Relaxed structures from a DFT study of the etch step (*O)2Si(OH)2 + HF(g) → (*O)2SiF(OH) + H2O(g) (HF replacing OH) on α-quartz SiO2(0001) with 9.7 geminal silanols per nm²

They can include metastable forms and reference structures, such as a clean host or a free molecule. Learned potentials proposed many of the starting structures, and made any amorphous part.

A slab (FH29O84Si35), relaxed in r2SCAN+rVV10 with the first 56 atoms held:
149
Lattice="12.8783 0 0 -6.4392 11.153 0 0 0 25" pbc="T T F"
O 4.898 0.035 6
H 0.004 0.703 6.009
O 0.299 1.628 6
H 8.283 2.296 6.009
O 8.578 3.221 6
H 3.683 3.89 6.009
O 3.978 4.815 6
H -0.916 5.483 6.009
O -0.621 6.408 6
H 7.363 7.076 6.009
O 7.658 8.001 6
H 2.764 8.669 6.009
O 3.058 9.595 6
H -1.836 10.263 6.009
H 6.634 0.006 6.192
H 2.035 1.599 6.192
H 10.314 3.192 6.192
H 5.714 4.786 6.192
H 1.115 6.379 6.192
H -3.484 7.972 6.192
H 4.794 9.565 6.192
O 7.541 0.274 6.441
O 2.942 1.867 6.441
O -1.658 3.46 6.441
O 6.621 5.053 6.441
O 2.022 6.647 6.441
O -2.578 8.24 6.441
O 5.701 9.833 6.441
Si 4.106 0.968 7.098
Si -0.493 2.562 7.098
Si 7.786 4.155 7.098
Si 3.187 5.748 7.098
Si -1.413 7.341 7.098
Si 6.866 8.935 7.098
Si 2.267 10.528 7.098
O 9.677 0.513 7.697
O 5.077 2.107 7.697
O 0.478 3.7 7.697
O 8.757 5.293 7.697
O 4.157 6.887 7.697
O -0.442 8.48 7.697
O -5.042 10.073 7.697
O -0.869 1.538 8.291
O 7.41 3.131 8.291
O 2.81 4.724 8.291
O -1.789 6.317 8.291
O 6.49 7.911 8.291
O 1.891 9.504 8.291
O -2.709 11.097 8.291
Si 10.744 0.739 8.89
Si 6.144 2.333 8.89
Si 1.545 3.926 8.89
Si -3.054 5.519 8.89
Si 5.225 7.113 8.89
Si 0.625 8.706 8.89
Si -3.974 10.299 8.89
O 6.586 0.909 9.499
O 2.02 2.506 9.482
O 10.302 4.102 9.489
O 5.707 5.696 9.484
O 1.096 7.28 9.466
O -3.5 8.881 9.488
O 4.775 10.468 9.475
O 10.08 1.576 10.101
O 5.467 3.171 10.093
O 0.872 4.76 10.1
O 9.147 6.351 10.095
O 4.54 7.945 10.093
O -0.051 9.537 10.101
O -4.652 11.137 10.093
Si 1.76 1.478 10.7
Si 10.048 3.071 10.708
Si 5.435 4.664 10.696
Si 0.832 6.26 10.689
Si -3.769 7.844 10.697
Si 4.505 9.441 10.691
Si -0.103 11.028 10.717
O 4.898 0.054 11.437
O 0.318 1.695 11.392
O 8.595 3.272 11.386
O 3.982 4.882 11.368
O -0.617 6.469 11.369
O 7.648 8.036 11.36
O 3.057 9.655 11.372
O 7.497 0.128 11.814
O 2.913 1.714 11.807
O -1.682 3.312 11.823
O 6.579 4.89 11.815
O 1.984 6.523 11.791
O -2.629 8.076 11.82
O 5.654 9.681 11.803
Si 4.174 1.017 12.522
Si -0.386 2.635 12.504
Si 7.873 4.209 12.488
Si 3.28 5.844 12.461
Si -1.325 7.401 12.485
Si 6.949 8.99 12.46
Si 2.355 10.601 12.48
O -4.84 10.08 12.941
O 9.867 0.541 12.982
O 5.25 2.101 13.03
O 0.684 3.723 13.027
O 8.937 5.309 12.997
O 4.359 6.932 12.961
O -0.256 8.495 12.993
O 3.662 0.232 13.846
O -0.848 1.793 13.804
O 7.42 3.379 13.798
O 2.819 5.036 13.779
O -1.764 6.552 13.788
O 6.508 8.188 13.792
O 1.904 9.776 13.794
Si 10.782 0.885 14.277
Si 6.168 2.49 14.309
Si 1.583 4.142 14.313
Si -3.014 5.65 14.281
Si 5.26 7.272 14.268
Si 0.656 8.871 14.282
Si -3.943 10.347 14.264
O -3.093 9.11 14.867
O 6.907 1.252 15.044
O -2.269 4.398 14.982
O 6.002 6.022 14.972
O 1.402 7.632 15.005
O 5.089 10.767 14.956
O 2.35 2.938 15.072
H -3.506 8.266 15.147
H 6.502 0.379 15.219
H 10.201 3.535 15.194
H 5.595 5.154 15.171
H 0.985 6.77 15.208
H 4.667 9.906 15.156
H -5.949 10.863 15.182
H 8.907 1.57 15.305
O 9.862 1.761 15.306
H 4.288 3.245 15.279
O 5.249 3.416 15.294
H -0.318 4.825 15.281
O 0.633 5.031 15.303
H 8.001 6.374 15.296
O 8.958 6.548 15.306
H 3.375 7.966 15.275
O 4.329 8.163 15.277
H -1.229 9.561 15.255
O -0.277 9.772 15.278
O -4.991 10.925 15.389
H 1.987 2.513 15.878
H 1.572 0.748 16.529
F 1.614 1.517 17.121

A slab (FH29O84Si35), relaxed in r2SCAN+rVV10 with the first 56 atoms held:
149
Lattice="12.8783 0 0 -6.4392 11.153 0 0 0 25" pbc="T T F"
O 4.898 0.035 6
H 0.004 0.703 6.009
O 0.299 1.628 6
H 8.283 2.296 6.009
O 8.578 3.221 6
H 3.683 3.89 6.009
O 3.978 4.815 6
H -0.916 5.483 6.009
O -0.621 6.408 6
H 7.363 7.076 6.009
O 7.658 8.001 6
H 2.764 8.669 6.009
O 3.058 9.595 6
H -1.836 10.263 6.009
H 6.634 0.006 6.192
H 2.035 1.599 6.192
H 10.314 3.192 6.192
H 5.714 4.786 6.192
H 1.115 6.379 6.192
H -3.484 7.972 6.192
H 4.794 9.565 6.192
O 7.541 0.274 6.441
O 2.942 1.867 6.441
O -1.658 3.46 6.441
O 6.621 5.053 6.441
O 2.022 6.647 6.441
O -2.578 8.24 6.441
O 5.701 9.833 6.441
Si 4.106 0.968 7.098
Si -0.493 2.562 7.098
Si 7.786 4.155 7.098
Si 3.187 5.748 7.098
Si -1.413 7.341 7.098
Si 6.866 8.935 7.098
Si 2.267 10.528 7.098
O 9.677 0.513 7.697
O 5.077 2.107 7.697
O 0.478 3.7 7.697
O 8.757 5.293 7.697
O 4.157 6.887 7.697
O -0.442 8.48 7.697
O -5.042 10.073 7.697
O -0.869 1.538 8.291
O 7.41 3.131 8.291
O 2.81 4.724 8.291
O -1.789 6.317 8.291
O 6.49 7.911 8.291
O 1.891 9.504 8.291
O -2.709 11.097 8.291
Si 10.744 0.739 8.89
Si 6.144 2.333 8.89
Si 1.545 3.926 8.89
Si -3.054 5.519 8.89
Si 5.225 7.113 8.89
Si 0.625 8.706 8.89
Si -3.974 10.299 8.89
O 6.594 0.908 9.495
O 2.029 2.52 9.512
O 10.288 4.097 9.483
O 5.71 5.698 9.485
O 1.117 7.284 9.461
O -3.489 8.888 9.502
O 4.794 10.472 9.471
O 10.063 1.578 10.096
O 5.475 3.173 10.098
O 0.846 4.768 10.082
O 9.158 6.359 10.101
O 4.513 7.939 10.075
O -0.052 9.53 10.102
O -4.663 11.138 10.084
Si 1.743 1.469 10.708
Si 10.022 3.074 10.704
Si 5.433 4.669 10.699
Si 0.821 6.266 10.677
Si -3.778 7.852 10.709
Si 4.464 9.434 10.663
Si -0.118 11.025 10.706
O -0.627 6.538 11.336
O 7.626 8.06 11.339
O 2.993 9.681 11.27
O 4.86 0.043 11.375
O 0.282 1.679 11.365
O 8.585 3.302 11.405
O 3.976 4.883 11.362
O 7.447 0.121 11.84
O -1.704 3.32 11.812
O 6.57 4.911 11.823
O 1.948 6.486 11.811
O 5.561 9.628 11.83
O 2.869 1.663 11.856
O -2.668 8.078 11.871
Si 2.333 10.581 12.439
Si 4.153 0.946 12.517
Si -0.416 2.621 12.478
Si 7.848 4.221 12.52
Si 3.259 5.824 12.468
Si -1.335 7.411 12.498
Si 6.877 8.955 12.457
O 9.852 0.511 12.949
O -4.988 10.115 12.94
O 0.667 3.702 12.985
O 4.291 6.955 12.958
O 5.231 2.007 13.056
O 8.899 5.315 13.076
O -0.316 8.518 13.083
O 1.952 9.684 13.721
O 3.671 0.065 13.797
O -0.88 1.787 13.781
O 7.369 3.356 13.79
O 2.831 4.975 13.776
O -1.738 6.479 13.752
O 6.501 8.095 13.772
Si -4.117 10.46 14.247
Si 10.751 0.868 14.251
Si 6.163 2.42 14.319
Si 1.595 4.059 14.266
Si -2.97 5.593 14.307
Si 5.219 7.227 14.269
Si 0.719 8.819 14.302
O 6.982 1.213 15.021
O 2.341 2.806 14.966
O -2.232 4.329 14.994
O 5.83 5.926 14.959
O 1.43 7.525 14.957
H -4.084 8.237 14.976
O -3.645 9.109 15.04
O 5.061 10.781 14.969
H 1.012 6.659 15.139
H 4.67 9.897 15.146
O 1.463 0.28 15.233
H 6.629 0.326 15.249
H 8.862 1.571 15.249
H 1.899 1.953 15.162
H 10.225 3.459 15.168
H 5.408 5.071 15.151
H 0.507 0.082 15.275
O 9.822 1.759 15.258
H 4.258 3.072 15.293
O 5.212 3.269 15.339
H -0.281 4.725 15.283
O 0.67 4.934 15.295
H 3.399 7.977 15.316
O 4.347 8.191 15.272
O 9.038 6.457 15.393
O 0.006 9.778 15.408
H -0.649 9.375 16.012
H -2.63 8.857 16.087
H -3.511 6.465 16.296
F -1.948 8.597 16.739

A slab (FH29O84Si35), relaxed in r2SCAN+rVV10 with the first 56 atoms held:
149
Lattice="12.8783 0 0 -6.4392 11.153 0 0 0 25" pbc="T T F"
O 4.898 0.035 6
H 0.004 0.703 6.009
O 0.299 1.628 6
H 8.283 2.296 6.009
O 8.578 3.221 6
H 3.683 3.89 6.009
O 3.978 4.815 6
H -0.916 5.483 6.009
O -0.621 6.408 6
H 7.363 7.076 6.009
O 7.658 8.001 6
H 2.764 8.669 6.009
O 3.058 9.595 6
H -1.836 10.263 6.009
H 6.634 0.006 6.192
H 2.035 1.599 6.192
H 10.314 3.192 6.192
H 5.714 4.786 6.192
H 1.115 6.379 6.192
H -3.484 7.972 6.192
H 4.794 9.565 6.192
O 7.541 0.274 6.441
O 2.942 1.867 6.441
O -1.658 3.46 6.441
O 6.621 5.053 6.441
O 2.022 6.647 6.441
O -2.578 8.24 6.441
O 5.701 9.833 6.441
Si 4.106 0.968 7.098
Si -0.493 2.562 7.098
Si 7.786 4.155 7.098
Si 3.187 5.748 7.098
Si -1.413 7.341 7.098
Si 6.866 8.935 7.098
Si 2.267 10.528 7.098
O 9.677 0.513 7.697
O 5.077 2.107 7.697
O 0.478 3.7 7.697
O 8.757 5.293 7.697
O 4.157 6.887 7.697
O -0.442 8.48 7.697
O -5.042 10.073 7.697
O -0.869 1.538 8.291
O 7.41 3.131 8.291
O 2.81 4.724 8.291
O -1.789 6.317 8.291
O 6.49 7.911 8.291
O 1.891 9.504 8.291
O -2.709 11.097 8.291
Si 10.744 0.739 8.89
Si 6.144 2.333 8.89
Si 1.545 3.926 8.89
Si -3.054 5.519 8.89
Si 5.225 7.113 8.89
Si 0.625 8.706 8.89
Si -3.974 10.299 8.89
O 6.602 0.911 9.495
O 2.026 2.519 9.513
O 10.289 4.094 9.479
O 5.695 5.691 9.478
O 1.093 7.286 9.483
O -3.494 8.885 9.493
O 4.804 10.469 9.454
O 10.069 1.565 10.099
O 5.463 3.166 10.094
O 0.855 4.772 10.089
O 9.161 6.36 10.101
O 4.532 7.941 10.086
O -0.052 9.537 10.1
O -4.656 11.139 10.089
Si 1.749 1.472 10.715
Si 10.022 3.063 10.694
Si 5.423 4.661 10.692
Si 0.827 6.264 10.705
Si -3.76 7.854 10.709
Si 4.493 9.444 10.661
Si -0.108 11.03 10.708
O 3.027 9.693 11.279
O 4.878 0.061 11.389
O 0.291 1.681 11.38
O 8.561 3.255 11.356
O 3.974 4.865 11.374
O -0.602 6.506 11.421
O 7.654 8.058 11.367
O 7.465 0.12 11.837
O -1.714 3.31 11.811
O 6.571 4.903 11.802
O 1.984 6.503 11.808
O -2.628 8.101 11.84
O 5.607 9.657 11.809
O 2.88 1.673 11.855
Si 2.356 10.594 12.439
Si 4.168 0.968 12.525
Si -0.419 2.628 12.483
Si 7.861 4.205 12.463
Si 3.272 5.813 12.481
Si -1.329 7.434 12.533
Si 6.913 8.989 12.461
O 9.858 0.539 12.951
O 0.654 3.721 12.987
O 8.951 5.285 12.951
O 4.346 6.902 12.984
O -4.931 10.122 12.953
O 5.24 2.045 13.058
O -0.295 8.533 13.102
O 1.984 9.693 13.72
O 3.698 0.101 13.815
O -0.881 1.808 13.796
O 7.397 3.391 13.775
O 2.815 4.989 13.792
O -1.815 6.585 13.821
O 6.498 8.163 13.787
Si 10.743 0.898 14.263
Si 6.18 2.467 14.309
Si 1.568 4.082 14.279
Si -3.061 5.659 14.27
Si 5.252 7.254 14.281
Si 0.738 8.856 14.319
Si -4.074 10.466 14.276
O 6.974 1.268 15.042
O 2.311 2.839 14.996
O -2.334 4.424 15.013
O 6.001 5.999 14.978
O 1.44 7.564 14.992
H -3.933 8.226 15.04
O 5.045 10.8 14.977
O -3.576 9.148 15.09
O 1.485 0.291 15.239
H 6.643 0.36 15.234
H 1.886 1.975 15.179
H 10.145 3.546 15.181
H 5.594 5.131 15.177
H 7.888 6.299 15.232
O 8.831 6.554 15.226
H 1.015 6.701 15.169
H 4.638 9.934 15.175
H 0.533 0.085 15.288
H 8.852 1.594 15.263
O 9.81 1.791 15.262
H 4.304 3.188 15.302
O 5.258 3.382 15.305
H -0.312 4.792 15.29
O 0.642 4.982 15.284
H 3.386 7.932 15.31
O 4.337 8.142 15.302
O 0.039 9.85 15.395
H -0.64 9.518 16.024
H -2.605 9.094 16.236
F -1.899 9.034 16.904
